Relaxed crystal structures

SbSCl (Pnma), relaxed in HSE06+D3:
{"group": "Pnma", "cell": {"a": 7.79, "b": 3.836, "c": 9.612}, "sites": [["Sb", "4c", 0.1261, 0.25, 0.1362], ["S", "4c", 0.3279, 0.25, 0.454], ["Cl", "4c", 0.0174, 0.25, 0.6895]]}

Sb2S2BrCl (Pmn21), relaxed in HSE06+D3:
{"group": "Pmn2_1", "cell": {"a": 3.864, "b": 8.009, "c": 9.541}, "sites": [["Sb", "2a", 0, 0.8783, 0.133], ["Sb", "2a", 0, 0.372, 0.3615], ["S", "2a", 0, 0.0813, 0.4504], ["S", "2a", 0, 0.587, 0.0459], ["Cl", "2a", 0, 0.7641, 0.686], ["Br", "2a", 0, 0.2656, 0.826]]}

Sb2S2BrCl (Pmc21), relaxed in HSE06+D3:
{"group": "Pmc2_1", "cell": {"a": 3.865, "b": 9.54, "c": 8.005}, "sites": [["Sb", "2a", 0, 0.8823, 0.1265], ["Sb", "2b", 0.5, 0.6112, 0.8757], ["S", "2a", 0, 0.205, 0.3346], ["S", "2b", 0.5, 0.3011, 0.6664], ["Cl", "2a", 0, 0.4359, 0.0124], ["Br", "2b", 0.5, 0.0763, 0.9855]]}

Sb2S2ICl (Pmc21), relaxed in HSE06+D3:
{"group": "Pmc2_1", "cell": {"a": 3.931, "b": 9.585, "c": 8.245}, "sites": [["Sb", "2a", 0, 0.8741, 0.1265], ["Sb", "2b", 0.5, 0.6097, 0.8774], ["S", "2a", 0, 0.2083, 0.3412], ["S", "2b", 0.5, 0.3075, 0.6601], ["Cl", "2a", 0, 0.436, 0.0047], ["I", "2b", 0.5, 0.0892, 0.9893]]}

SbSBr (C2/m), relaxed in HSE06+D3:
{"group": "C2/m", "cell": {"a": 11.755, "b": 3.892, "c": 8.337, "beta": 126.71}, "sites": [["Sb", "4i", 0.1438, 0, 0.7602], ["S", "4i", 0.1697, 0, 0.0764], ["Br", "4i", 0.4207, 0, 0.6444]]}
